Relaxed structures from a DFT study of a free-standing (101) film of 6 cation layers cut from rutile (P42/mnm) SnO2; with 1 × (O added as a peroxide) on each face per 27 Å² cell

They can include metastable forms, forms that only their symmetry keeps from distorting, and reference structures, such as a clean host or a free molecule. Many lattices were held, and may come from another functional. Learned potentials proposed many of the starting structures, and made any amorphous part.

A film (26 O and 12 Sn atoms), relaxed in r2SCAN+rVV10:
38
Lattice="4.7479 0 0 0 5.7259 0 0 0 30.4" pbc="T T F"
O 4.137 4.265 7.002
O 2.791 4.329 7.635
O 3.8 1.465 7.792
Sn 4.647 3.084 8.546
Sn 2.427 0.327 8.623
O 1.429 2.002 9.34
O 0.854 4.873 9.338
O 3.771 3.36 10.384
O 3.229 0.461 10.493
Sn 2.333 2.157 11.225
Sn 4.74 5.006 11.202
O 0.877 0.96 12.019
O 1.427 3.812 12.03
O 3.263 2.274 13.063
O 3.823 5.12 13.066
Sn 4.718 1.068 13.87
Sn 2.357 3.938 13.878
O 0.892 2.736 14.674
O 1.438 5.604 14.679
O 3.813 1.195 15.722
O 3.266 4.062 15.726
Sn 2.344 0.005 16.531
Sn 4.731 2.861 16.522
O 1.45 1.679 17.334
O 0.889 4.525 17.337
O 3.251 0.113 18.381
O 3.802 2.987 18.371
Sn 2.366 1.792 19.198
Sn 4.708 4.642 19.176
O 0.856 0.611 19.907
O 1.397 3.439 20.016
O 3.228 1.925 21.062
O 3.803 4.797 21.06
Sn 0.053 0.746 21.777
Sn 2.274 3.715 21.855
O 1.426 5.333 22.608
O 0.417 2.469 22.765
O 1.764 2.533 23.398

A film (26 O and 12 Sn atoms), relaxed in r2SCAN+rVV10:
38
Lattice="4.7479 0 0 0 5.7259 0 0 0 30.3" pbc="T T F"
O 1.588 3.667 7.003
O 2.783 4.275 7.613
O 3.846 1.488 7.667
Sn 0.014 3.134 8.376
Sn 2.419 0.37 8.527
O 0.724 5.001 9.171
O 1.443 1.995 9.302
O 3.84 3.321 10.268
O 3.196 0.412 10.397
Sn 2.369 2.151 11.131
Sn 4.738 4.996 11.098
O 0.881 0.959 11.919
O 1.467 3.829 11.902
O 3.272 2.27 12.971
O 3.841 5.113 12.969
Sn 4.737 1.066 13.767
Sn 2.367 3.942 13.773
O 0.902 2.743 14.565
O 1.456 5.606 14.579
O 3.832 1.194 15.619
O 3.278 4.062 15.623
Sn 2.362 0.006 16.429
Sn 4.746 2.863 16.417
O 1.466 1.683 17.228
O 0.903 4.528 17.233
O 3.266 0.115 18.279
O 3.817 2.99 18.267
Sn 2.38 1.797 19.094
Sn 4.723 4.645 19.073
O 0.871 0.615 19.803
O 1.412 3.442 19.913
O 3.243 1.929 20.959
O 3.818 4.8 20.957
Sn 0.068 0.749 21.674
Sn 2.288 3.717 21.753
O 1.442 5.337 22.506
O 0.43 2.472 22.665
O 1.777 2.537 23.297

A film (26 O and 12 Sn atoms), relaxed in r2SCAN+rVV10:
38
Lattice="4.7479 0 0 0 5.7259 0 0 0 30.2" pbc="T T F"
O 1.592 3.658 7.007
O 2.787 4.266 7.617
O 3.851 1.479 7.672
Sn 0.018 3.126 8.382
Sn 2.423 0.362 8.531
O 0.726 4.993 9.175
O 1.448 1.987 9.306
O 3.844 3.312 10.273
O 3.197 0.403 10.402
Sn 2.373 2.142 11.135
Sn 4.741 4.989 11.102
O 0.881 0.954 11.923
O 1.471 3.822 11.903
O 3.273 2.262 12.976
O 3.847 5.105 12.975
Sn 4.74 1.06 13.774
Sn 2.367 3.936 13.773
O 0.903 2.74 14.572
O 1.466 5.605 14.576
O 3.838 1.188 15.628
O 3.276 4.049 15.624
Sn 0.001 2.867 16.426
Sn 2.374 5.717 16.427
O 1.468 1.666 17.224
O 0.894 4.549 17.225
O 3.27 0.105 18.297
O 3.86 2.973 18.277
Sn 2.369 1.785 19.065
Sn 0 4.664 19.098
O 1.544 3.524 19.798
O 0.897 0.615 19.927
O 3.293 1.94 20.894
O 4.015 4.66 21.026
Sn 2.318 3.566 21.669
Sn 4.723 0.802 21.819
O 0.89 2.448 22.528
O 1.953 5.387 22.583
O 3.149 0.27 23.193
